Relaxed structures: In0.25Ga0.75As/GaP0.5Sb0.5 on In0.25Ga0.75As(001)

Each layer is strained to the substrate's lattice, and an alloy is one quasirandom cell.

Bulk GaP0.5Sb0.5, strained in its (001) plane (GaP0.5Sb0.5), relaxed in r2SCAN+rVV10:
{"group": "C2", "cell": {"a": 11.52, "b": 11.52, "c": 11.523, "beta": 90.0}, "sites": [["Ga", "2a", 0, 0.2475, 0], ["Ga", "2a", 0, 0.7703, 0], ["Ga", "2b", 0, 0.2318, 0.5], ["Ga", "2b", 0, 0.7481, 0.5], ["Ga", "4c", 0.0067, 0.0088, 0.7632], ["Ga", "4c", 0.0121, 0.4883, 0.7634], ["Ga", "4c", 0.2305, 0.2497, 0.7506], ["Ga", "4c", 0.2378, 0.0108, 0.5154], ["Ga", "4c", 0.2416, 0.9922, 0.0107], ["Ga", "4c", 0.2493, 0.2513, 0.2237], ["P", "4c", 0.1164, 0.1257, 0.6332], ["P", "4c", 0.1206, 0.1248, 0.1181], ["P", "4c", 0.1252, 0.8819, 0.8822], ["P", "4c", 0.1263, 0.368, 0.8826], ["Sb", "4c", 0.1254, 0.3706, 0.3689], ["Sb", "4c", 0.1262, 0.8797, 0.37], ["Sb", "4c", 0.128, 0.6253, 0.1203], ["Sb", "4c", 0.1329, 0.6243, 0.6314]]}

A superlattice of the two layers (24 As, 41 Ga, 7 In, 14 P and 10 Sb atoms), relaxed in r2SCAN:
96
Lattice="8.1459 0 0 0 8.1459 0 0 0 34.5755" pbc="T T T"
Ga 8.103 4.059 0.549
In 8.073 0.009 0.605
Ga 4.154 0.127 0.7
Ga 4.107 3.943 0.656
As 2.006 4.045 1.924
As 2.112 0.026 2.011
As 6.129 4.042 2.105
As 6.045 0.036 2.248
In 2.051 6.087 3.543
Ga 6.091 6.084 3.549
In 2.014 2.057 3.602
Ga 6.12 2.068 3.635
As 8.041 6.105 5.041
As 8.055 2.042 5.139
As 4.152 2.053 5.106
As 4.175 6.093 5.061
Ga 4.118 4.093 6.473
Ga 8.094 4.105 6.49
Ga 4.121 8.126 6.471
Ga 8.093 8.115 6.486
As 2.048 4.165 7.797
As 2.038 8.052 7.819
As 6.089 4.078 7.931
As 6.103 8.142 7.951
In 2.057 2.051 9.326
Ga 6.091 2.053 9.338
Ga 2.056 6.09 9.312
Ga 6.093 6.095 9.335
As 8.14 6.023 10.691
As 8.043 2.131 10.782
As 4.086 6.107 10.767
As 4.177 2.036 10.862
Ga 4.121 4.098 12.224
Ga 8.086 4.099 12.223
Ga 4.12 8.119 12.22
In 8.109 8.125 12.232
As 2.032 4.085 13.525
As 2.145 8.136 13.631
As 6.097 4.102 13.739
As 6.012 8.121 13.778
Ga 6.067 2.026 15.142
In 2.074 2.071 15.169
In 2.051 6.077 15.204
Ga 6.086 6.123 15.203
As 8.032 2.013 16.602
As 4.185 2.042 16.713
As 4.177 6.11 16.73
As 8.036 6.125 16.684
Ga 7.99 4.032 17.995
Ga 4.108 0.004 18.137
Ga 8.098 0.036 18.082
Ga 4.244 4.075 18.091
P 2.006 0.031 19.398
P 6.13 0.014 19.456
P 6.152 4.05 19.482
Sb 2.013 4.06 19.457
Ga 6.212 6.117 20.729
Ga 6.128 2.014 20.81
Ga 1.897 6.286 20.826
Ga 2.029 1.881 20.911
P 4.114 1.959 22.172
P 8.115 1.99 22.174
P 8.096 6.169 22.173
Sb 4.088 6.138 22.256
Ga 8.136 4.076 23.404
Ga 8.024 0.015 23.559
Ga 4.066 3.862 23.568
Ga 4.233 0.164 23.722
Sb 2.004 0.049 25.108
P 6.181 0.077 25.066
Sb 1.976 3.999 25.097
Sb 6.154 4.037 25.092
Ga 6.127 6.304 26.436
Ga 6.263 1.882 26.614
Ga 2.052 6.096 26.615
Ga 1.844 2.02 26.792
Sb 4.107 1.98 28.126
Sb 8.101 6.145 28.128
Sb 4.146 6.186 28.13
P 8.071 1.964 28.159
Ga 7.987 3.907 29.507
Ga 4.281 4.076 29.619
Ga 8.137 0.131 29.688
Ga 4.065 0.019 29.841
Sb 2.032 4.045 30.954
P 6.163 4.022 31.018
P 6.153 0.04 31.065
P 1.981 0.061 31.096
Ga 6.247 6.092 32.272
Ga 6.111 2.043 32.425
Ga 1.876 6.219 32.398
Ga 2.054 1.965 32.544
P 8.092 6.038 33.748
P 4.123 2.014 33.831
P 8.112 2.112 33.75
Sb 4.109 6.126 33.779
